Relaxed structures: Ag2InAlTe4

In Ag2InAlTe4, every Ag atom was replaced by Cu or Au. Each began in the structure of Ag2InAlTe4, and the atoms and the lattice relaxed within its symmetry.

Ag2InAlTe4 (I-4), relaxed in r2SCAN:
{"group": "I-4", "cell": {"a": 6.447, "c": 12.466}, "sites": [["Ag", "2a", 0, 0, 0], ["Ag", "2d", 0, 0.5, 0.75], ["Al", "2c", 0, 0.5, 0.25], ["In", "2b", 0, 0, 0.5], ["Te", "8g", 0.2372, 0.2595, 0.1307]]}

Cu2InAlTe4 (I-4), relaxed in r2SCAN:
{"group": "I-4", "cell": {"a": 6.137, "c": 12.248}, "sites": [["Al", "2c", 0, 0.5, 0.25], ["Cu", "2a", 0, 0, 0], ["Cu", "2d", 0, 0.5, 0.75], ["In", "2b", 0, 0, 0.5], ["Te", "8g", 0.2294, 0.763, 0.8696]]}

Au2InAlTe4 (I-4), relaxed in PBEsol:
{"group": "I-4", "cell": {"a": 6.295, "c": 12.523}, "sites": [["Al", "2c", 0, 0.5, 0.25], ["Au", "2a", 0, 0, 0], ["Au", "2d", 0, 0.5, 0.75], ["In", "2b", 0, 0, 0.5], ["Te", "8g", 0.2378, 0.2469, 0.1305]]}

Au2InAlTe4 (I-4), held on the lattice of Ag2InAlTe4, relaxed in r2SCAN:
{"group": "I-4", "cell": {"a": 6.447, "c": 12.468}, "sites": [["Al", "2c", 0, 0.5, 0.25], ["Au", "2a", 0, 0, 0], ["Au", "2d", 0, 0.5, 0.75], ["In", "2b", 0, 0, 0.5], ["Te", "8g", 0.2372, 0.2511, 0.1307]]}

Au2InAlTe4 (I-4), held on the lattice of Ag2InAlTe4, relaxed in PBEsol:
{"group": "I-4", "cell": {"a": 6.356, "c": 12.44}, "sites": [["Al", "2c", 0, 0.5, 0.25], ["Au", "2a", 0, 0, 0], ["Au", "2d", 0, 0.5, 0.75], ["In", "2b", 0, 0, 0.5], ["Te", "8g", 0.2378, 0.2469, 0.1305]]}
